Relaxed surfaces of AsB2P (Cmmm)

Miller indices refer to the conventional cell with roughly a = 8.2 Å, b = 7.9 Å, c = 3.3 Å. A slab's termination, or an adsorbate's site, needn't be the most stable one. Unless it was free, the lattice is the bulk crystal's, which may come from another functional.

A (110) slab (6 As, 12 B and 6 P atoms), relaxed in r2SCAN:
24
Lattice="3.2806 0 0 0 5.706 0 0 0 28.8975" pbc="T T F"
As 0 1.11 6.883
B 0 4.916 7.316
P 1.64 3.969 7.694
B 1.64 1.96 7.754
B 1.64 3.915 9.743
P 1.64 1.942 9.754
B 0 1.198 10.532
As 0 4.801 10.552
As 0 1.242 12.642
B 0 4.847 12.666
P 1.64 4.089 13.433
B 1.64 2.101 13.477
B 1.64 4.084 15.421
P 1.64 2.096 15.465
B 0 1.338 16.231
As 0 4.943 16.255
As 0 1.384 18.346
B 0 4.986 18.366
P 1.64 4.243 19.144
B 1.64 2.27 19.154
B 1.64 4.225 21.143
P 1.64 2.216 21.204
B 0 1.269 21.582
As 0 5.075 22.014

A (310) slab (16 As, 32 B and 16 P atoms), relaxed in r2SCAN:
64
Lattice="6.5613 0 0 0 12.6156 0 0 0 24.2481" pbc="T T F"
B 0.884 1.202 7.67
B 5.714 1.22 7.671
P 1.586 2.93 7.767
P 5.008 2.947 7.767
B 3.293 3.775 7.834
B 0.018 4.009 7.868
As 3.638 9.631 8.046
As 6.214 9.602 8.109
As 0.005 5.854 8.327
As 3.291 5.63 8.359
P 1.591 12.424 8.693
P 4.995 12.513 8.758
B 3.329 11.553 8.975
B 6.535 11.441 9.148
B 1.582 1.698 9.511
B 5.007 1.765 9.516
B 1.658 6.075 9.468
B 4.917 6.061 9.491
B 3.319 8.846 10.009
B 6.521 8.773 10.061
P 1.672 7.829 10.338
P 4.888 7.781 10.435
As 3.289 2.128 10.624
As 0.019 2.164 10.705
As 3.296 10.71 10.912
As 0.003 10.619 11.011
P 1.644 5.096 11.233
P 4.936 5.067 11.247
B 0.019 4.054 11.578
B 3.281 4.053 11.582
B 1.666 11.102 12.047
B 4.909 6.822 12.15
B 1.661 6.87 12.101
B 4.914 11.054 12.096
B 3.294 1.255 12.615
B 6.556 1.255 12.619
P 1.639 0.241 12.95
P 4.931 0.212 12.964
As 0.011 7.305 13.186
As 3.279 7.214 13.284
As 6.556 3.144 13.491
As 3.286 3.18 13.572
P 1.687 10.143 13.762
P 4.903 10.095 13.859
B 0.054 9.151 14.136
B 3.256 9.078 14.187
B 1.568 3.543 14.68
B 4.993 3.61 14.685
B 4.917 11.849 14.729
B 1.658 11.863 14.705
B 0.04 6.483 15.048
B 3.246 6.371 15.222
P 1.58 5.412 15.438
P 4.984 5.5 15.504
As 3.284 12.294 15.838
As 0.009 12.07 15.87
As 0.361 8.322 16.088
As 2.937 8.293 16.151
B 6.557 1.299 16.329
B 3.282 1.533 16.363
P 1.567 2.362 16.43
P 4.989 2.379 16.429
B 0.861 4.088 16.526
B 5.691 4.106 16.527

A (001) slab (8 As, 16 B and 8 P atoms), relaxed in r2SCAN with the first 16 atoms held:
32
Lattice="5.706 0 0 -0.1595 5.7038 0 0 0 25.3623" pbc="T T F"
As 4.629 1.047 10.221
B 1.03 1.059 10.221
B 4.516 4.644 10.221
As 0.917 4.657 10.221
P 1.782 1.833 11.861
B 3.769 1.883 11.861
B 1.777 3.821 11.861
P 3.764 3.871 11.861
As 4.629 1.047 13.501
B 1.03 1.059 13.501
B 4.516 4.644 13.501
As 0.917 4.657 13.501
P 1.782 1.833 15.142
B 3.769 1.883 15.142
B 1.777 3.821 15.142
P 3.764 3.871 15.142
As 4.573 1.101 6.76
As 0.973 4.602 6.76
B 0.773 0.795 7.302
B 4.773 4.909 7.302
B 3.774 1.878 8.533
B 1.772 3.825 8.533
P 1.78 1.831 8.585
P 3.766 3.873 8.585
As 4.633 1.043 16.802
B 1.032 1.061 16.796
B 4.515 4.643 16.796
As 0.913 4.661 16.802
B 3.539 2.108 18.123
B 2.008 3.596 18.123
P 1.723 1.772 18.517
P 3.823 3.932 18.517
